Relaxed surfaces of ZrTi15O32 (I-4m2)

Miller indices refer to the conventional cell with roughly a = 7.6 Å, c = 19.3 Å. A slab's termination, or an adsorbate's site, needn't be the most stable one. Unless it was free, the lattice is the bulk crystal's, which may come from another functional.

A (100) slab with H2O added as an adsorbate (H2O65Ti30Zr2), relaxed in r2SCAN with the first 36 atoms held:
99
Lattice="7.5829 0 0 0 19.3391 0 0 0 22.7241" pbc="T T F"
O 7.581 18.523 5.999
O 3.79 14.811 6.214
O 7.581 14.783 6.151
O 1.913 16.424 6.174
O 5.666 16.424 6.175
O 3.79 18.665 6.171
O 1.912 12.612 6.31
O 5.668 12.612 6.31
Ti 7.581 16.787 6.437
Ti 1.902 14.429 6.529
Ti 5.676 14.429 6.529
Ti 3.789 16.864 6.494
Zr 7.581 0.005 7.821
Ti 3.789 0.039 7.861
O 1.959 0.506 7.95
O 5.619 0.506 7.951
O 3.789 2.108 7.984
O 7.58 2.14 7.988
Ti 1.899 12.061 8.043
Ti 5.683 12.061 8.043
O 1.907 4.312 8.189
O 5.67 4.312 8.189
O 1.896 10.084 8.169
O 5.682 10.084 8.169
O 3.789 11.697 8.204
O 7.581 11.702 8.189
O 7.581 17.196 8.193
O 3.788 17.293 8.229
O 3.79 7.895 8.269
O 7.581 7.922 8.294
O 1.885 14.134 8.289
O 5.695 14.133 8.29
Ti 1.911 2.504 8.387
Ti 5.667 2.503 8.388
Ti 3.789 9.694 8.539
Ti 7.58 9.722 8.577
Ti 1.893 4.864 9.928
Ti 5.685 4.864 9.928
O 3.788 19.049 9.907
O 7.581 18.994 9.939
O 3.789 5.278 9.998
O 7.581 5.284 10.002
O 1.894 6.849 10.045
O 5.686 6.849 10.046
Ti 3.789 7.248 9.983
Ti 7.582 7.266 9.992
O 1.899 2.791 10.145
O 5.68 2.791 10.145
O 1.882 12.463 10.062
O 5.697 12.48 10.127
O 3.788 14.956 10.226
O 7.58 14.952 10.23
O 1.893 16.518 10.181
O 5.684 16.525 10.17
Ti 3.795 16.934 10.229
Ti 7.573 16.914 10.236
O 3.788 9.312 10.282
O 0.001 9.364 10.316
Ti 1.893 14.537 10.295
Ti 5.682 14.511 10.304
Ti 3.789 0.053 11.645
Ti 7.581 0.023 11.682
Ti 1.883 12.158 11.812
O 1.902 4.466 11.937
O 5.674 4.466 11.937
Ti 5.7 12.195 11.929
O 3.793 17.592 11.933
O 3.789 2.034 12.041
O 7.581 2.029 12.025
O 3.79 7.522 12.034
O 0.001 7.612 11.998
O 1.877 13.966 12.034
O 7.576 17.565 11.957
O 1.891 0.416 12.06
O 5.688 0.417 12.059
O 5.696 14.028 12.058
Ti 1.89 2.392 12.185
Ti 5.689 2.391 12.184
O 0.019 11.757 12.227
O 3.77 11.794 12.181
Ti 0 9.701 12.34
O 1.831 10.154 12.273
O 5.755 10.172 12.262
Zr 3.795 9.672 12.393
Ti 1.885 4.764 13.697
Ti 5.694 4.763 13.697
Ti 7.579 7.2 13.735
Ti 3.789 7.122 13.791
O 1.876 2.947 13.919
O 5.704 2.946 13.919
O 7.581 5.147 14.013
O 3.789 5.118 14.077
O 1.873 6.762 14.061
O 5.705 6.757 14.061
O 7.563 9.008 14.051
O 3.801 8.86 14.226
O 5.693 12.368 14.201
H 5.922 13.291 14.369
H 6.362 11.83 14.639

A (100) slab with H2O added as an adsorbate (H2O65Ti30Zr2), relaxed in r2SCAN with the first 36 atoms held:
99
Lattice="7.5829 0 0 0 19.3391 0 0 0 22.7241" pbc="T T F"
O 7.581 18.523 5.999
O 3.79 14.811 6.214
O 7.581 14.783 6.151
O 1.913 16.424 6.174
O 5.666 16.424 6.175
O 3.79 18.665 6.171
O 1.912 12.612 6.31
O 5.668 12.612 6.31
Ti 7.581 16.787 6.437
Ti 1.902 14.429 6.529
Ti 5.676 14.429 6.529
Ti 3.789 16.864 6.494
Zr 7.581 0.005 7.821
Ti 3.789 0.039 7.861
O 1.959 0.506 7.95
O 5.619 0.506 7.951
O 3.789 2.108 7.984
O 7.58 2.14 7.988
Ti 1.899 12.061 8.043
Ti 5.683 12.061 8.043
O 1.907 4.312 8.189
O 5.67 4.312 8.189
O 1.896 10.084 8.169
O 5.682 10.084 8.169
O 3.789 11.697 8.204
O 7.581 11.702 8.189
O 7.581 17.196 8.193
O 3.788 17.293 8.229
O 3.79 7.895 8.269
O 7.581 7.922 8.294
O 1.885 14.134 8.289
O 5.695 14.133 8.29
Ti 1.911 2.504 8.387
Ti 5.667 2.503 8.388
Ti 3.789 9.694 8.539
Ti 7.58 9.722 8.577
Ti 5.686 4.864 9.927
O 3.79 19.044 9.907
O 7.577 18.989 9.937
Ti 1.894 4.846 9.951
O 0.001 5.278 10.017
O 3.787 5.275 10.002
O 5.687 6.842 10.035
Ti 3.786 7.242 9.979
Ti 0.002 7.262 9.99
O 1.898 2.794 10.144
O 5.677 2.785 10.144
O 1.893 6.845 10.051
O 1.889 12.461 10.082
O 5.69 12.46 10.083
O 7.58 14.949 10.228
O 3.789 14.955 10.224
O 1.894 16.519 10.179
O 5.684 16.519 10.179
Ti 3.789 16.94 10.231
Ti 7.58 16.919 10.239
O 3.788 9.325 10.284
O 7.582 9.38 10.317
Ti 1.895 14.535 10.298
Ti 5.684 14.535 10.298
Ti 3.782 0.054 11.646
Ti 7.582 0.026 11.681
Ti 1.877 12.173 11.837
Ti 5.704 12.174 11.839
O 5.66 4.458 11.931
O 3.788 17.59 11.932
O 1.888 0.41 12.045
O 3.789 2.027 12.044
O 7.575 2.025 12.014
O 1.92 4.445 11.988
O 3.802 7.527 12.015
O 7.573 7.628 11.984
O 1.88 13.981 12.038
O 5.7 13.981 12.039
O 7.579 17.564 11.955
O 5.685 0.412 12.062
Ti 1.887 2.403 12.185
Ti 5.686 2.384 12.182
O -0.001 11.778 12.242
O 3.79 11.808 12.238
O 1.829 10.176 12.277
O 5.752 10.177 12.283
Zr 3.791 9.674 12.398
Ti 7.582 9.708 12.36
Ti 5.694 4.76 13.687
Ti 0.001 7.188 13.713
Ti 1.873 4.738 13.795
Ti 3.791 7.108 13.765
O 1.849 2.881 13.928
O 5.707 2.942 13.922
O 7.569 5.136 14.006
O 1.878 6.744 14.004
O 5.708 6.756 14.032
O 0.005 8.986 14.049
O 3.81 5.111 14.116
O 3.785 8.838 14.218
H 1.603 3.565 16.106
O 1.899 4.484 16.068
H 2.84 4.448 16.277

A (100) slab with H2O added as an adsorbate (H2O65Ti30Zr2), relaxed in r2SCAN with the first 36 atoms held:
99
Lattice="7.5829 0 0 0 19.3391 0 0 0 22.7241" pbc="T T F"
O 7.581 18.523 5.999
O 3.79 14.811 6.214
O 7.581 14.783 6.151
O 1.913 16.424 6.174
O 5.666 16.424 6.175
O 3.79 18.665 6.171
O 1.912 12.612 6.31
O 5.668 12.612 6.31
Ti 7.581 16.787 6.437
Ti 1.902 14.429 6.529
Ti 5.676 14.429 6.529
Ti 3.789 16.864 6.494
Zr 7.581 0.005 7.821
Ti 3.789 0.039 7.861
O 1.959 0.506 7.95
O 5.619 0.506 7.951
O 3.789 2.108 7.984
O 7.58 2.14 7.988
Ti 1.899 12.061 8.043
Ti 5.683 12.061 8.043
O 1.907 4.312 8.189
O 5.67 4.312 8.189
O 1.896 10.084 8.169
O 5.682 10.084 8.169
O 3.789 11.697 8.204
O 7.581 11.702 8.189
O 7.581 17.196 8.193
O 3.788 17.293 8.229
O 3.79 7.895 8.269
O 7.581 7.922 8.294
O 1.885 14.134 8.289
O 5.695 14.133 8.29
Ti 1.911 2.504 8.387
Ti 5.667 2.503 8.388
Ti 3.789 9.694 8.539
Ti 7.58 9.722 8.577
Ti 1.897 4.897 9.924
Ti 5.687 4.866 9.925
O 3.809 19.06 9.883
O 0.001 5.287 10.01
O 3.79 5.287 9.992
O 5.687 6.855 10.032
Ti 3.8 7.259 9.983
Ti 7.574 7.278 9.994
O 7.573 18.935 9.998
O 1.91 2.82 10.148
O 5.666 2.814 10.146
O 1.894 6.859 10.052
O 1.886 12.452 10.075
O 5.686 12.451 10.077
O 7.577 14.932 10.188
O 3.785 14.982 10.216
O 1.883 16.543 10.193
O 5.687 16.54 10.188
Ti 3.786 16.929 10.224
Ti 7.576 17.075 10.237
O 3.789 9.316 10.287
O 7.578 9.366 10.322
Ti 1.852 14.578 10.284
Ti 5.717 14.578 10.284
Ti 3.811 0.059 11.617
Ti 1.875 12.199 11.825
Ti 5.694 12.199 11.827
O 1.917 0.464 11.929
O 5.663 4.497 11.945
O 3.786 17.62 11.931
O 5.658 0.461 12.016
O 0.002 2.102 12.002
Ti 1.828 2.328 12.023
O 1.93 4.489 11.959
O 3.818 7.524 12.033
O 7.546 7.607 11.995
O 1.861 13.993 12.031
O 5.708 13.993 12.032
O 7.555 17.479 12.035
O 3.779 2.089 12.062
Ti 7.559 19.27 12.098
Ti 5.649 2.391 12.161
O 3.783 11.813 12.239
O 7.577 11.768 12.239
O 1.823 10.171 12.27
O 5.744 10.175 12.284
Zr 3.783 9.692 12.398
Ti 7.575 9.737 12.354
Ti 5.697 4.744 13.703
Ti 1.888 4.828 13.687
Ti 7.552 7.211 13.723
Ti 3.812 7.126 13.782
O 0.095 0.114 13.935
O 5.721 2.945 13.92
O 1.764 2.876 13.986
O 0.003 5.131 14.043
O 1.87 6.74 13.992
O 3.767 5.093 14.099
O 5.697 6.749 14.075
O 0.001 8.993 14.055
O 3.769 8.847 14.228
H 1.045 2.394 14.423
H 0.057 18.655 14.472

A (100) slab with H2O added as an adsorbate (H2O65Ti30Zr2), relaxed in r2SCAN with the first 36 atoms held:
99
Lattice="7.5829 0 0 0 19.3391 0 0 0 22.7241" pbc="T T F"
O 7.581 18.523 5.999
O 3.79 14.811 6.214
O 7.581 14.783 6.151
O 1.913 16.424 6.174
O 5.666 16.424 6.175
O 3.79 18.665 6.171
O 1.912 12.612 6.31
O 5.668 12.612 6.31
Ti 7.581 16.787 6.437
Ti 1.902 14.429 6.529
Ti 5.676 14.429 6.529
Ti 3.789 16.864 6.494
Zr 7.581 0.005 7.821
Ti 3.789 0.039 7.861
O 1.959 0.506 7.95
O 5.619 0.506 7.951
O 3.789 2.108 7.984
O 7.58 2.14 7.988
Ti 1.899 12.061 8.043
Ti 5.683 12.061 8.043
O 1.907 4.312 8.189
O 5.67 4.312 8.189
O 1.896 10.084 8.169
O 5.682 10.084 8.169
O 3.789 11.697 8.204
O 7.581 11.702 8.189
O 7.581 17.196 8.193
O 3.788 17.293 8.229
O 3.79 7.895 8.269
O 7.581 7.922 8.294
O 1.885 14.134 8.289
O 5.695 14.133 8.29
Ti 1.911 2.504 8.387
Ti 5.667 2.503 8.388
Ti 3.789 9.694 8.539
Ti 7.58 9.722 8.577
Ti 1.894 4.874 9.923
Ti 5.684 4.869 9.925
O 3.797 19.048 9.898
O 3.789 5.283 9.994
O 7.581 5.284 10.006
O 1.892 6.853 10.041
O 5.685 6.852 10.042
Ti 3.79 7.251 9.983
Ti 7.58 7.27 9.993
O 7.58 18.973 9.99
O 1.918 2.807 10.137
O 5.662 2.802 10.138
O 1.888 12.454 10.08
O 5.689 12.453 10.08
O 7.58 14.943 10.218
O 3.789 14.956 10.227
O 1.892 16.518 10.183
O 5.685 16.516 10.18
Ti 3.789 16.931 10.229
Ti 7.579 16.947 10.243
O 3.789 9.319 10.287
O 7.579 9.371 10.319
Ti 1.884 14.537 10.298
Ti 5.693 14.536 10.298
Ti 3.795 0.056 11.634
Ti 1.875 12.166 11.834
Ti 5.7 12.166 11.835
Ti 0.007 19.32 11.803
O 0 2.049 11.922
O 1.914 4.47 11.94
O 5.667 4.469 11.939
O 3.79 17.596 11.928
O 1.909 0.425 12.035
O 3.793 2.045 12.018
O 3.786 7.513 12.028
O 7.578 7.61 11.994
O 1.874 13.97 12.039
O 5.703 13.97 12.039
O 7.575 17.513 11.978
O 5.677 0.416 12.071
Ti 1.889 2.385 12.125
Ti 5.705 2.383 12.143
O 3.788 11.794 12.235
O 7.579 11.761 12.237
O 1.826 10.162 12.288
O 5.749 10.162 12.29
Zr 3.787 9.66 12.409
Ti 7.579 9.697 12.369
Ti 1.877 4.724 13.702
Ti 5.69 4.73 13.699
Ti 7.576 7.171 13.725
Ti 3.783 7.089 13.781
O 1.808 2.887 13.894
O 5.746 2.902 13.9
O 7.576 5.116 14.029
O 1.87 6.719 14.039
O 5.698 6.723 14.041
O 0.069 0.21 14.076
O 3.782 5.071 14.092
O 7.579 8.967 14.059
O 3.783 8.819 14.229
H 0.549 1.018 14.321
H 6.769 0.326 14.444

A (100) slab with H2O added as an adsorbate (H2O65Ti30Zr2), relaxed in r2SCAN with the first 36 atoms held:
99
Lattice="7.5829 0 0 0 19.3391 0 0 0 22.7241" pbc="T T F"
O 7.581 18.523 5.999
O 3.79 14.811 6.214
O 7.581 14.783 6.151
O 1.913 16.424 6.174
O 5.666 16.424 6.175
O 3.79 18.665 6.171
O 1.912 12.612 6.31
O 5.668 12.612 6.31
Ti 7.581 16.787 6.437
Ti 1.902 14.429 6.529
Ti 5.676 14.429 6.529
Ti 3.789 16.864 6.494
Zr 7.581 0.005 7.821
Ti 3.789 0.039 7.861
O 1.959 0.506 7.95
O 5.619 0.506 7.951
O 3.789 2.108 7.984
O 7.58 2.14 7.988
Ti 1.899 12.061 8.043
Ti 5.683 12.061 8.043
O 1.907 4.312 8.189
O 5.67 4.312 8.189
O 1.896 10.084 8.169
O 5.682 10.084 8.169
O 3.789 11.697 8.204
O 7.581 11.702 8.189
O 7.581 17.196 8.193
O 3.788 17.293 8.229
O 3.79 7.895 8.269
O 7.581 7.922 8.294
O 1.885 14.134 8.289
O 5.695 14.133 8.29
Ti 1.911 2.504 8.387
Ti 5.667 2.503 8.388
Ti 3.789 9.694 8.539
Ti 7.58 9.722 8.577
Ti 1.891 4.868 9.926
Ti 5.686 4.872 9.925
O 7.579 18.987 9.923
O 3.789 5.281 10
O 7.58 5.289 9.998
O 1.893 6.853 10.045
O 5.685 6.853 10.044
Ti 3.788 7.251 9.985
Ti 7.581 7.272 9.994
O 3.79 19.021 9.959
O 1.892 2.803 10.141
O 5.686 2.803 10.142
O 1.889 12.457 10.081
O 5.689 12.457 10.081
O 3.79 14.952 10.216
O 7.582 14.952 10.229
O 1.896 16.521 10.188
O 5.685 16.519 10.181
Ti 7.582 16.916 10.238
Ti 3.793 16.968 10.239
O 3.788 9.321 10.286
O 7.58 9.374 10.319
Ti 1.904 14.541 10.297
Ti 5.677 14.54 10.296
Ti 3.778 0.027 11.75
Ti 7.581 0.035 11.661
Ti 1.875 12.172 11.835
Ti 5.702 12.172 11.835
O 1.895 4.472 11.938
O 5.684 4.472 11.941
O 1.871 0.432 12.002
O 5.709 0.432 12.022
O 3.789 2.043 12.002
O 7.58 2.052 12.021
O 3.787 7.521 12.03
O 7.579 7.616 11.995
O 1.883 13.978 12.039
O 5.697 13.978 12.039
O 3.801 17.546 11.961
O 7.576 17.579 11.953
Ti 5.69 2.391 12.148
Ti 1.894 2.394 12.16
O 3.789 11.803 12.238
O 7.58 11.772 12.242
O 1.826 10.17 12.283
O 5.751 10.171 12.281
Zr 3.788 9.67 12.406
Ti 7.58 9.703 12.366
Ti 1.882 4.747 13.7
Ti 5.69 4.741 13.703
Ti 7.577 7.182 13.728
Ti 3.787 7.107 13.785
O 1.905 2.927 13.909
O 5.654 2.911 13.909
O 3.793 0.048 14.031
O 7.576 5.117 14.03
O 1.869 6.742 14.048
O 5.702 6.737 14.046
O 3.787 5.105 14.088
O 7.576 8.981 14.057
O 3.789 8.841 14.228
H 4.327 18.649 14.343
H 4.176 0.853 14.405

A (100) slab with NH3 added as an adsorbate (H3NO64Ti30Zr2), relaxed in r2SCAN with the first 36 atoms held:
100
Lattice="7.5829 0 0 0 19.3391 0 0 0 22.7241" pbc="T T F"
O 7.581 18.523 5.999
O 3.79 14.811 6.214
O 7.581 14.783 6.151
O 1.913 16.424 6.174
O 5.666 16.424 6.175
O 3.79 18.665 6.171
O 1.912 12.612 6.31
O 5.668 12.612 6.31
Ti 7.581 16.787 6.437
Ti 1.902 14.429 6.529
Ti 5.676 14.429 6.529
Ti 3.789 16.864 6.494
Zr 7.581 0.005 7.821
Ti 3.789 0.039 7.861
O 1.959 0.506 7.95
O 5.619 0.506 7.951
O 3.789 2.108 7.984
O 7.58 2.14 7.988
Ti 1.899 12.061 8.043
Ti 5.683 12.061 8.043
O 1.907 4.312 8.189
O 5.67 4.312 8.189
O 1.896 10.084 8.169
O 5.682 10.084 8.169
O 3.789 11.697 8.204
O 7.581 11.702 8.189
O 7.581 17.196 8.193
O 3.788 17.293 8.229
O 3.79 7.895 8.269
O 7.581 7.922 8.294
O 1.885 14.134 8.289
O 5.695 14.133 8.29
Ti 1.911 2.504 8.387
Ti 5.667 2.503 8.388
Ti 3.789 9.694 8.539
Ti 7.58 9.722 8.577
Ti 1.895 4.864 9.927
Ti 5.69 4.864 9.927
O 7.579 18.996 9.938
O 3.789 19.052 9.906
O 3.789 5.279 9.995
O 7.58 5.284 10.001
O 1.894 6.849 10.044
O 5.686 6.851 10.045
Ti 3.786 7.244 9.98
Ti 7.579 7.268 9.991
O 1.9 2.792 10.145
O 5.681 2.793 10.146
O 1.89 12.459 10.069
O 5.685 12.491 10.141
O 7.578 14.949 10.228
O 3.791 14.956 10.232
O 1.893 16.515 10.181
O 5.685 16.53 10.166
Ti 3.799 16.932 10.229
Ti 7.565 16.912 10.236
O 3.78 9.309 10.28
O 0.002 9.361 10.314
Ti 1.894 14.542 10.297
Ti 5.685 14.492 10.309
Ti 3.789 0.053 11.644
Ti 7.58 0.023 11.68
Ti 1.879 12.161 11.819
O 1.904 4.471 11.936
O 5.676 4.47 11.936
O 3.793 17.594 11.933
O 3.79 2.037 12.043
O 7.581 2.033 12.028
O 3.788 7.516 12.034
O 7.582 7.612 11.999
Ti 5.708 12.211 11.977
O 1.876 13.97 12.038
O 7.575 17.568 11.957
O 1.891 0.42 12.059
O 5.688 0.421 12.059
O 5.716 14.044 12.065
Ti 1.891 2.394 12.184
Ti 5.689 2.394 12.184
O 1.828 10.153 12.247
O 5.752 10.171 12.22
O 3.763 11.806 12.249
Ti 7.578 9.71 12.341
O 0.018 11.766 12.252
Zr 3.793 9.676 12.378
Ti 1.884 4.771 13.694
Ti 5.693 4.769 13.694
Ti 7.58 7.206 13.733
Ti 3.79 7.131 13.791
O 1.877 2.955 13.92
O 5.703 2.954 13.921
O 7.582 5.156 14.013
O 7.557 9.017 14.048
O 3.789 5.129 14.076
O 1.874 6.773 14.064
O 5.704 6.765 14.063
O 3.81 8.878 14.219
N 5.711 12.382 14.263
H 6.429 13.055 14.504
H 4.826 12.765 14.576
H 5.887 11.528 14.782

A (100) slab with NH3 added as an adsorbate (H3NO64Ti30Zr2), relaxed in r2SCAN with the first 36 atoms held:
100
Lattice="7.5829 0 0 0 19.3391 0 0 0 22.7241" pbc="T T F"
O 7.581 18.523 5.999
O 3.79 14.811 6.214
O 7.581 14.783 6.151
O 1.913 16.424 6.174
O 5.666 16.424 6.175
O 3.79 18.665 6.171
O 1.912 12.612 6.31
O 5.668 12.612 6.31
Ti 7.581 16.787 6.437
Ti 1.902 14.429 6.529
Ti 5.676 14.429 6.529
Ti 3.789 16.864 6.494
Zr 7.581 0.005 7.821
Ti 3.789 0.039 7.861
O 1.959 0.506 7.95
O 5.619 0.506 7.951
O 3.789 2.108 7.984
O 7.58 2.14 7.988
Ti 1.899 12.061 8.043
Ti 5.683 12.061 8.043
O 1.907 4.312 8.189
O 5.67 4.312 8.189
O 1.896 10.084 8.169
O 5.682 10.084 8.169
O 3.789 11.697 8.204
O 7.581 11.702 8.189
O 7.581 17.196 8.193
O 3.788 17.293 8.229
O 3.79 7.895 8.269
O 7.581 7.922 8.294
O 1.885 14.134 8.289
O 5.695 14.133 8.29
Ti 1.911 2.504 8.387
Ti 5.667 2.503 8.388
Ti 3.789 9.694 8.539
Ti 7.58 9.722 8.577
Ti 1.885 4.876 9.923
Ti 5.691 4.876 9.922
O 3.788 19.046 9.908
O 7.58 18.991 9.94
O 3.787 5.288 9.993
O 7.579 5.294 10.01
Ti 3.787 7.248 9.982
Ti 7.578 7.296 10.028
O 1.896 2.788 10.143
O 5.68 2.787 10.143
O 1.888 6.857 10.053
O 5.687 6.858 10.051
O 1.889 12.463 10.08
O 5.688 12.462 10.081
O 3.789 14.958 10.223
O 7.58 14.951 10.229
O 1.894 16.521 10.179
O 5.684 16.521 10.179
Ti 3.789 16.938 10.229
Ti 7.58 16.916 10.237
O 3.789 9.326 10.284
O 7.579 9.373 10.317
Ti 1.895 14.533 10.3
Ti 5.683 14.533 10.301
Ti 3.787 0.051 11.647
Ti 7.578 0.021 11.684
Ti 1.868 12.17 11.836
Ti 5.707 12.169 11.836
O 1.9 4.464 11.924
O 5.675 4.463 11.922
O 3.788 17.591 11.933
O 3.787 2.031 12.037
O 7.578 2.025 12.023
O 3.786 7.53 12.02
O 7.573 7.647 12.047
O 1.881 13.982 12.038
O 5.695 13.982 12.038
O 7.579 17.564 11.957
O 1.889 0.414 12.058
O 5.685 0.414 12.059
Ti 1.888 2.389 12.175
Ti 5.686 2.389 12.175
O 3.788 11.81 12.243
O 7.579 11.79 12.235
O 1.828 10.18 12.267
O 5.748 10.179 12.276
Zr 3.787 9.68 12.399
Ti 7.578 9.687 12.367
Ti 1.878 4.765 13.678
Ti 5.695 4.765 13.677
Ti 3.788 7.111 13.767
O 1.873 2.949 13.911
O 5.699 2.949 13.91
Ti 7.581 7.22 13.856
O 7.579 5.141 14.021
O 5.688 6.752 14.048
O 3.788 5.109 14.068
O 1.886 6.751 14.055
O 0.015 9.064 14.07
O 3.798 8.848 14.23
N 7.552 7.364 16.129
H 0.8 7.868 16.414
H 6.752 7.938 16.368
H 7.504 6.5 16.655

A (100) slab with NH3 added as an adsorbate (H3NO64Ti30Zr2), relaxed in r2SCAN with the first 36 atoms held:
100
Lattice="7.5829 0 0 0 19.3391 0 0 0 22.7241" pbc="T T F"
O 7.581 18.523 5.999
O 3.79 14.811 6.214
O 7.581 14.783 6.151
O 1.913 16.424 6.174
O 5.666 16.424 6.175
O 3.79 18.665 6.171
O 1.912 12.612 6.31
O 5.668 12.612 6.31
Ti 7.581 16.787 6.437
Ti 1.902 14.429 6.529
Ti 5.676 14.429 6.529
Ti 3.789 16.864 6.494
Zr 7.581 0.005 7.821
Ti 3.789 0.039 7.861
O 1.959 0.506 7.95
O 5.619 0.506 7.951
O 3.789 2.108 7.984
O 7.58 2.14 7.988
Ti 1.899 12.061 8.043
Ti 5.683 12.061 8.043
O 1.907 4.312 8.189
O 5.67 4.312 8.189
O 1.896 10.084 8.169
O 5.682 10.084 8.169
O 3.789 11.697 8.204
O 7.581 11.702 8.189
O 7.581 17.196 8.193
O 3.788 17.293 8.229
O 3.79 7.895 8.269
O 7.581 7.922 8.294
O 1.885 14.134 8.289
O 5.695 14.133 8.29
Ti 1.911 2.504 8.387
Ti 5.667 2.503 8.388
Ti 3.789 9.694 8.539
Ti 7.58 9.722 8.577
Ti 1.894 4.869 9.923
Ti 5.685 4.894 9.924
O 3.761 19.062 9.891
O 3.791 5.284 9.997
O 7.579 5.284 10.009
O 1.894 6.853 10.029
O 5.686 6.856 10.048
Ti 0.006 7.277 9.993
Ti 3.782 7.258 9.981
O 0.028 18.941 9.993
O 1.914 2.817 10.143
O 5.671 2.821 10.147
O 1.889 12.447 10.076
O 5.691 12.449 10.074
O 7.579 14.927 10.193
O 3.787 14.984 10.214
O 1.881 16.545 10.211
O 5.692 16.545 10.187
Ti 3.79 16.923 10.223
Ti 7.581 17.102 10.247
O 3.789 9.314 10.288
O 0 9.363 10.323
Ti 1.85 14.58 10.288
Ti 5.725 14.58 10.284
Ti 3.76 0.046 11.626
Ti 1.883 12.194 11.824
Ti 5.702 12.195 11.823
O 1.908 4.497 11.946
O 3.796 17.61 11.935
O 5.653 0.447 11.971
O 3.799 2.088 12.023
O 7.574 2.094 11.976
Ti 5.695 2.319 12.019
O 5.662 4.48 11.969
O 3.768 7.516 12.028
O 0.033 7.598 11.993
O 1.868 13.986 12.033
O 5.712 13.988 12.03
O 1.916 0.456 12.06
Ti 1.875 2.389 12.134
O 7.529 17.5 12.054
O 0.001 11.759 12.236
O 3.794 11.803 12.235
Ti 0.011 19.286 12.161
O 1.834 10.167 12.293
O 5.755 10.163 12.278
Ti 0.003 9.728 12.356
Zr 3.795 9.683 12.401
Ti 1.891 4.726 13.705
Ti 5.706 4.798 13.7
Ti 0.031 7.194 13.719
Ti 3.776 7.107 13.775
O 1.856 2.918 13.907
O 5.775 2.84 13.98
O 5.714 6.713 13.992
N 7.556 0.225 14.092
O 0 5.11 14.058
O 3.815 5.072 14.104
O 1.888 6.729 14.064
O 7.579 8.973 14.056
O 3.815 8.825 14.228
H 6.403 2.217 14.395
H 0.707 0.733 14.576
H 7.26 18.791 14.675

A (100) slab with NH3 added as an adsorbate (H3NO64Ti30Zr2), relaxed in r2SCAN with the first 36 atoms held:
100
Lattice="7.5829 0 0 0 19.3391 0 0 0 22.7241" pbc="T T F"
O 7.581 18.523 5.999
O 3.79 14.811 6.214
O 7.581 14.783 6.151
O 1.913 16.424 6.174
O 5.666 16.424 6.175
O 3.79 18.665 6.171
O 1.912 12.612 6.31
O 5.668 12.612 6.31
Ti 7.581 16.787 6.437
Ti 1.902 14.429 6.529
Ti 5.676 14.429 6.529
Ti 3.789 16.864 6.494
Zr 7.581 0.005 7.821
Ti 3.789 0.039 7.861
O 1.959 0.506 7.95
O 5.619 0.506 7.951
O 3.789 2.108 7.984
O 7.58 2.14 7.988
Ti 1.899 12.061 8.043
Ti 5.683 12.061 8.043
O 1.907 4.312 8.189
O 5.67 4.312 8.189
O 1.896 10.084 8.169
O 5.682 10.084 8.169
O 3.789 11.697 8.204
O 7.581 11.702 8.189
O 7.581 17.196 8.193
O 3.788 17.293 8.229
O 3.79 7.895 8.269
O 7.581 7.922 8.294
O 1.885 14.134 8.289
O 5.695 14.133 8.29
Ti 1.911 2.504 8.387
Ti 5.667 2.503 8.388
Ti 3.789 9.694 8.539
Ti 7.58 9.722 8.577
Ti 1.893 4.87 9.924
Ti 5.685 4.872 9.923
O 3.787 19.049 9.891
O 3.789 5.284 9.994
O 7.581 5.288 10.003
O 1.893 6.854 10.045
O 5.686 6.855 10.044
Ti 3.789 7.252 9.984
Ti 7.581 7.272 9.994
O 7.58 18.968 9.981
O 1.906 2.804 10.141
O 5.671 2.805 10.141
O 1.889 12.456 10.08
O 5.69 12.456 10.08
O 7.581 14.945 10.214
O 3.789 14.96 10.226
O 1.895 16.521 10.184
O 5.684 16.521 10.183
Ti 3.789 16.934 10.229
Ti 7.581 16.961 10.241
O 3.789 9.321 10.286
O 7.581 9.373 10.319
Ti 1.882 14.544 10.295
Ti 5.696 14.544 10.295
Ti 3.787 0.067 11.623
Ti 1.878 12.174 11.833
Ti 5.703 12.174 11.834
Ti 7.579 19.336 11.811
O 1.907 4.474 11.938
O 5.67 4.475 11.939
O 3.79 17.608 11.931
O 1.909 0.428 12.047
O 5.666 0.43 12.038
O 7.579 2.042 11.967
O 3.787 2.055 12.023
O 3.79 7.52 12.032
O 7.581 7.616 11.996
O 1.874 13.978 12.038
O 5.705 13.979 12.039
O 7.58 17.511 11.976
Ti 5.689 2.394 12.147
Ti 1.882 2.394 12.153
O 3.79 11.804 12.239
O 7.582 11.77 12.242
O 1.829 10.17 12.283
O 5.751 10.171 12.282
Zr 3.79 9.67 12.406
Ti 7.582 9.706 12.366
Ti 1.885 4.747 13.698
Ti 5.696 4.745 13.699
Ti -0.001 7.186 13.728
Ti 3.791 7.106 13.785
O 1.845 2.922 13.907
O 5.738 2.917 13.906
O -0.001 5.13 14.026
O 1.876 6.741 14.049
O 5.705 6.739 14.05
N 7.544 0.005 14.092
O 3.791 5.093 14.089
O 7.582 8.984 14.058
O 3.791 8.839 14.229
H 6.881 18.648 14.415
H 7.277 0.908 14.476
H 0.87 19.102 14.469
